Relaxed surfaces of La2Rh4Bi3 (Cmce)

Miller indices refer to the conventional cell with roughly a = 6.4 Å, b = 17.1 Å, c = 7.4 Å. A slab's termination, or an adsorbate's site, needn't be the most stable one. Unless it was free, the lattice is the bulk crystal's, which may come from another functional.

A (110) slab with H added as an adsorbate (12 Bi, 1 H, 8 La and 16 Rh atoms), relaxed in r2SCAN with the first 25 atoms held:
37
Lattice="7.3612 0 0 0 9.0245 0 0 0 26.6788" pbc="T T F"
Bi 5.593 5.3 7.111
Rh 4.055 7.544 7.16
Rh 5.854 2.53 7.284
Bi 1.976 5.81 7.281
La 6.726 8.476 7.329
Bi 3.525 1.146 7.716
La 0.564 2.795 8.287
Rh 3.521 3.852 8.589
Rh 1.66 8.343 8.662
Rh 7.231 6.25 9.331
Rh 5.32 1.583 9.831
La 4.226 7.315 9.87
Bi 5.497 4.301 10.427
Bi 1.858 4.707 10.619
Bi 7.358 0.064 10.731
La 3.092 1.618 11.3
Rh 0.122 2.697 11.636
Rh 1.754 7.239 11.555
Rh 3.803 5.199 12.543
Rh 5.434 0.657 12.624
La 6.772 6.278 12.879
Bi 3.677 7.832 13.448
Bi 5.539 3.188 13.56
Bi 1.817 3.594 13.752
La 0.545 0.58 14.309
Rh 1.646 6.289 14.383
Rh 3.54 1.673 14.853
Rh 5.394 8.647 15.454
Rh 7.225 4.067 15.593
La 4.177 5.071 15.856
Bi 7.14 6.733 16.426
Bi 5.676 2.061 16.862
La 2.955 8.436 16.918
Bi 1.845 2.643 17.035
Rh 0.431 0.309 17.076
Rh 2.049 5.371 17.072
H 3.013 6.159 18.18

A (110) slab with CO added as an adsorbate (12 Bi, 1 C, 8 La, 1 O and 16 Rh atoms), relaxed in r2SCAN with the first 25 atoms held:
38
Lattice="7.3612 0 0 0 9.0245 0 0 0 26.6788" pbc="T T F"
Bi 5.593 5.3 7.111
Rh 4.055 7.544 7.16
Rh 5.854 2.53 7.284
Bi 1.976 5.81 7.281
La 6.726 8.476 7.329
Bi 3.525 1.146 7.716
La 0.564 2.795 8.287
Rh 3.521 3.852 8.589
Rh 1.66 8.343 8.662
Rh 7.231 6.25 9.331
Rh 5.32 1.583 9.831
La 4.226 7.315 9.87
Bi 5.497 4.301 10.427
Bi 1.858 4.707 10.619
Bi 7.358 0.064 10.731
La 3.092 1.618 11.3
Rh 0.122 2.697 11.636
Rh 1.754 7.239 11.555
Rh 3.803 5.199 12.543
Rh 5.434 0.657 12.624
La 6.772 6.278 12.879
Bi 3.677 7.832 13.448
Bi 5.539 3.188 13.56
Bi 1.817 3.594 13.752
La 0.545 0.58 14.309
Rh 1.65 6.266 14.427
Rh 3.548 1.7 14.853
Rh 5.304 8.625 15.517
Rh 7.218 4.103 15.618
La 4.158 5.095 15.772
Bi 7.116 6.754 16.426
Bi 5.631 2.141 16.896
La 3.035 8.526 16.932
Rh 0.312 0.354 17.002
Bi 1.822 2.622 17.017
Rh 1.928 5.357 17.279
C 2.878 6.171 18.598
O 3.441 6.895 19.336

A (110) slab (12 Bi, 8 La and 16 Rh atoms), relaxed in r2SCAN with the first 25 atoms held:
36
Lattice="7.3612 0 0 0 9.0245 0 0 0 26.6788" pbc="T T F"
Bi 5.593 5.3 7.111
Rh 4.055 7.544 7.16
Rh 5.854 2.53 7.284
Bi 1.976 5.81 7.281
La 6.726 8.476 7.329
Bi 3.525 1.146 7.716
La 0.564 2.795 8.287
Rh 3.521 3.852 8.589
Rh 1.66 8.343 8.662
Rh 7.231 6.25 9.331
Rh 5.32 1.583 9.831
La 4.226 7.315 9.87
Bi 5.497 4.301 10.427
Bi 1.858 4.707 10.619
Bi 7.358 0.064 10.731
La 3.092 1.618 11.3
Rh 0.122 2.697 11.636
Rh 1.754 7.239 11.555
Rh 3.803 5.199 12.543
Rh 5.434 0.657 12.624
La 6.772 6.278 12.879
Bi 3.677 7.832 13.448
Bi 5.539 3.188 13.56
Bi 1.817 3.594 13.752
La 0.545 0.58 14.309
Rh 1.648 6.307 14.357
Rh 3.55 1.643 14.85
Rh 5.361 8.589 15.5
Rh 7.2 4.03 15.594
La 4.221 5.091 15.886
Bi 7.188 6.739 16.46
La 3.031 8.43 16.847
Bi 5.668 2.065 16.897
Rh 2.156 5.358 16.911
Rh 0.403 0.333 17.035
Bi 1.913 2.589 17.065

A (110) slab with H added as an adsorbate (12 Bi, 1 H, 8 La and 16 Rh atoms), relaxed in HSE06+D4 with the first 25 atoms held:
37
Lattice="7.3612 0 0 0 9.0245 0 0 0 26.6788" pbc="T T F"
Bi 5.593 5.3 7.111
Rh 4.055 7.544 7.16
Rh 5.854 2.53 7.284
Bi 1.976 5.81 7.281
La 6.726 8.476 7.329
Bi 3.525 1.146 7.716
La 0.564 2.795 8.287
Rh 3.521 3.852 8.589
Rh 1.66 8.343 8.662
Rh 7.231 6.25 9.331
Rh 5.32 1.583 9.831
La 4.226 7.315 9.87
Bi 5.497 4.301 10.427
Bi 1.858 4.707 10.619
Bi 7.358 0.064 10.731
La 3.092 1.618 11.3
Rh 0.122 2.697 11.636
Rh 1.754 7.239 11.555
Rh 3.803 5.199 12.543
Rh 5.434 0.657 12.624
La 6.772 6.278 12.879
Bi 3.677 7.832 13.448
Bi 5.539 3.188 13.56
Bi 1.817 3.594 13.752
La 0.545 0.58 14.309
Rh 1.677 6.302 14.33
Rh 3.519 1.649 14.748
Rh 5.421 8.65 15.37
Rh 7.216 4.077 15.523
La 4.168 5.081 15.768
Bi 7.118 6.718 16.303
Bi 5.681 2.049 16.706
La 2.922 8.427 16.806
Bi 1.835 2.645 16.921
Rh 0.459 0.28 17.043
Rh 1.983 5.355 16.984
H 3.081 6.158 17.954

A (110) slab with CO added as an adsorbate (12 Bi, 1 C, 8 La, 1 O and 16 Rh atoms), relaxed in HSE06+D4 with the first 25 atoms held:
38
Lattice="7.3612 0 0 0 9.0245 0 0 0 26.6788" pbc="T T F"
Bi 5.593 5.3 7.111
Rh 4.055 7.544 7.16
Rh 5.854 2.53 7.284
Bi 1.976 5.81 7.281
La 6.726 8.476 7.329
Bi 3.525 1.146 7.716
La 0.564 2.795 8.287
Rh 3.521 3.852 8.589
Rh 1.66 8.343 8.662
Rh 7.231 6.25 9.331
Rh 5.32 1.583 9.831
La 4.226 7.315 9.87
Bi 5.497 4.301 10.427
Bi 1.858 4.707 10.619
Bi 7.358 0.064 10.731
La 3.092 1.618 11.3
Rh 0.122 2.697 11.636
Rh 1.754 7.239 11.555
Rh 3.803 5.199 12.543
Rh 5.434 0.657 12.624
La 6.772 6.278 12.879
Bi 3.677 7.832 13.448
Bi 5.539 3.188 13.56
Bi 1.817 3.594 13.752
La 0.545 0.58 14.309
Rh 1.66 6.273 14.358
Rh 3.538 1.68 14.758
Rh 7.218 4.142 15.543
Rh 5.313 8.593 15.458
La 4.183 5.141 15.683
Bi 7.144 6.768 16.346
Bi 5.621 2.171 16.752
La 3.054 8.533 16.828
Rh 0.277 0.378 16.947
Bi 1.814 2.626 16.897
Rh 1.924 5.345 17.174
C 2.908 6.153 18.454
O 3.484 6.865 19.184
